Relaxed structures: Ag4TiTe4

In Ag4TiTe4, one Ti atom in 4 was replaced by Sb, Hf or Bi. All runs used one cell of 36 atoms, in which the atoms and the lattice relaxed.

Sb substituting for Ti in Ag4TiTe4 (I-42m), 1 in 4, relaxed in r2SCAN (VASP):
{"group": "I-4m2", "cell": {"a": 9.096, "c": 25.951}, "sites": [["Ag", "4e", 0, 0, 0.1213], ["Ag", "4e", 0, 0, 0.3771], ["Ag", "4f", 0, 0.5, 0.1251], ["Ag", "4f", 0, 0.5, 0.6336], ["Ag", "8g", 0.2462, 0.2462, 0], ["Ag", "8h", 0.2474, 0.2526, 0.25], ["Sb", "2a", 0, 0, 0], ["Te", "8i", 0, 0.2422, 0.4401], ["Te", "8i", 0, 0.2523, 0.6917], ["Te", "8i", 0, 0.259, 0.1888], ["Te", "8i", 0, 0.2656, 0.9342], ["Ti", "2b", 0, 0, 0.5], ["Ti", "2c", 0, 0.5, 0.25], ["Ti", "2d", 0, 0.5, 0.75]]}

Sb substituting for Ti in Ag4TiTe4 (I-42m), 1 in 4, relaxed in PBEsol (VASP):
{"group": "I-4m2", "cell": {"a": 8.895, "c": 25.791}, "sites": [["Ag", "4e", 0, 0, 0.1193], ["Ag", "4e", 0, 0, 0.3793], ["Ag", "4f", 0, 0.5, 0.1268], ["Ag", "4f", 0, 0.5, 0.6367], ["Ag", "8g", 0.2428, 0.2428, 0], ["Ag", "8h", 0.2473, 0.2527, 0.25], ["Sb", "2a", 0, 0, 0], ["Te", "8i", 0, 0.2453, 0.6915], ["Te", "8i", 0, 0.2479, 0.4404], ["Te", "8i", 0, 0.2542, 0.188], ["Te", "8i", 0, 0.2716, 0.9326], ["Ti", "2b", 0, 0, 0.5], ["Ti", "2c", 0, 0.5, 0.25], ["Ti", "2d", 0, 0.5, 0.75]]}

Sb substituting for Ti in Ag4TiTe4 (I-42m), 1 in 4, relaxed in GAM (VASP):
{"group": "I-4m2", "cell": {"a": 9.501, "c": 26.849}, "sites": [["Ag", "4e", 0, 0, 0.118], ["Ag", "4e", 0, 0, 0.3781], ["Ag", "4f", 0, 0.5, 0.1246], ["Ag", "4f", 0, 0.5, 0.6322], ["Ag", "8g", 0.2439, 0.2439, 0], ["Ag", "8h", 0.2469, 0.2531, 0.25], ["Sb", "2a", 0, 0, 0], ["Te", "8i", 0, 0.2336, 0.4422], ["Te", "8i", 0, 0.2574, 0.9347], ["Te", "8i", 0, 0.2629, 0.6933], ["Te", "8i", 0, 0.2688, 0.1905], ["Ti", "2b", 0, 0, 0.5], ["Ti", "2c", 0, 0.5, 0.25], ["Ti", "2d", 0, 0.5, 0.75]]}

Hf substituting for Ti in Ag4TiTe4 (I-42m), 1 in 4, relaxed in r2SCAN (VASP):
{"group": "I-4m2", "cell": {"a": 9.142, "c": 25.531}, "sites": [["Ag", "4e", 0, 0, 0.125], ["Ag", "4e", 0, 0, 0.3751], ["Ag", "4f", 0, 0.5, 0.1247], ["Ag", "4f", 0, 0.5, 0.6278], ["Ag", "8g", 0.2499, 0.2499, 0], ["Ag", "8h", 0.2491, 0.2509, 0.25], ["Hf", "2a", 0, 0, 0], ["Te", "8i", 0, 0.2409, 0.4391], ["Te", "8i", 0, 0.2472, 0.9375], ["Te", "8i", 0, 0.257, 0.6899], ["Te", "8i", 0, 0.2594, 0.1889], ["Ti", "2b", 0, 0, 0.5], ["Ti", "2c", 0, 0.5, 0.25], ["Ti", "2d", 0, 0.5, 0.75]]}

Hf substituting for Ti in Ag4TiTe4 (I-42m), 1 in 4, relaxed in PBEsol (VASP):
{"group": "I-4m2", "cell": {"a": 8.962, "c": 25.292}, "sites": [["Ag", "4e", 0, 0, 0.1235], ["Ag", "4e", 0, 0, 0.3768], ["Ag", "4f", 0, 0.5, 0.1264], ["Ag", "4f", 0, 0.5, 0.6294], ["Ag", "8g", 0.2499, 0.2499, 0], ["Ag", "8h", 0.2492, 0.2508, 0.25], ["Hf", "2a", 0, 0, 0], ["Te", "8i", 0, 0.2456, 0.4388], ["Te", "8i", 0, 0.2519, 0.9371], ["Te", "8i", 0, 0.2521, 0.6896], ["Te", "8i", 0, 0.2547, 0.1885], ["Ti", "2b", 0, 0, 0.5], ["Ti", "2c", 0, 0.5, 0.25], ["Ti", "2d", 0, 0.5, 0.75]]}

Hf substituting for Ti in Ag4TiTe4 (I-42m), 1 in 4, relaxed in GAM (VASP):
{"group": "I-4m2", "cell": {"a": 9.522, "c": 26.371}, "sites": [["Ag", "4e", 0, 0, 0.1229], ["Ag", "4e", 0, 0, 0.3766], ["Ag", "4f", 0, 0.5, 0.1257], ["Ag", "4f", 0, 0.5, 0.6292], ["Ag", "8g", 0.2479, 0.2479, 0], ["Ag", "8h", 0.2488, 0.2512, 0.25], ["Hf", "2a", 0, 0, 0], ["Te", "8i", 0, 0.2342, 0.4413], ["Te", "8i", 0, 0.2409, 0.9391], ["Te", "8i", 0, 0.2639, 0.6918], ["Te", "8i", 0, 0.2664, 0.1906], ["Ti", "2b", 0, 0, 0.5], ["Ti", "2c", 0, 0.5, 0.25], ["Ti", "2d", 0, 0.5, 0.75]]}

Bi substituting for Ti in Ag4TiTe4 (I-42m), 1 in 4, relaxed in r2SCAN (VASP):
{"group": "I-4m2", "cell": {"a": 9.092, "c": 26.11}, "sites": [["Ag", "4e", 0, 0, 0.122], ["Ag", "4e", 0, 0, 0.3777], ["Ag", "4f", 0, 0.5, 0.1253], ["Ag", "4f", 0, 0.5, 0.6354], ["Ag", "8g", 0.2443, 0.2443, 0], ["Ag", "8h", 0.2472, 0.2528, 0.25], ["Bi", "2a", 0, 0, 0], ["Te", "8i", 0, 0.2425, 0.4406], ["Te", "8i", 0, 0.2508, 0.6923], ["Te", "8i", 0, 0.2599, 0.1887], ["Te", "8i", 0, 0.2683, 0.9321], ["Ti", "2b", 0, 0, 0.5], ["Ti", "2c", 0, 0.5, 0.25], ["Ti", "2d", 0, 0.5, 0.75]]}

Bi substituting for Ti in Ag4TiTe4 (I-42m), 1 in 4, relaxed in PBEsol (VASP):
{"group": "I-4m2", "cell": {"a": 8.913, "c": 25.824}, "sites": [["Ag", "4e", 0, 0, 0.1206], ["Ag", "4e", 0, 0, 0.3791], ["Ag", "4f", 0, 0.5, 0.1268], ["Ag", "4f", 0, 0.5, 0.6373], ["Ag", "8g", 0.2454, 0.2454, 0], ["Ag", "8h", 0.2472, 0.2528, 0.25], ["Bi", "2a", 0, 0, 0], ["Te", "8i", 0, 0.2453, 0.6918], ["Te", "8i", 0, 0.2473, 0.44], ["Te", "8i", 0, 0.2548, 0.1882], ["Te", "8i", 0, 0.2729, 0.9321], ["Ti", "2b", 0, 0, 0.5], ["Ti", "2c", 0, 0.5, 0.25], ["Ti", "2d", 0, 0.5, 0.75]]}

Bi substituting for Ti in Ag4TiTe4 (I-42m), 1 in 4, relaxed in GAM (VASP):
{"group": "I-4m2", "cell": {"a": 9.506, "c": 27.019}, "sites": [["Ag", "4e", 0, 0, 0.1185], ["Ag", "4e", 0, 0, 0.3787], ["Ag", "4f", 0, 0.5, 0.1245], ["Ag", "4f", 0, 0.5, 0.6341], ["Ag", "8g", 0.2425, 0.2425, 0], ["Ag", "8h", 0.2462, 0.2538, 0.25], ["Bi", "2a", 0, 0, 0], ["Te", "8i", 0, 0.2335, 0.4427], ["Te", "8i", 0, 0.2616, 0.9327], ["Te", "8i", 0, 0.262, 0.694], ["Te", "8i", 0, 0.27, 0.1905], ["Ti", "2b", 0, 0, 0.5], ["Ti", "2c", 0, 0.5, 0.25], ["Ti", "2d", 0, 0.5, 0.75]]}
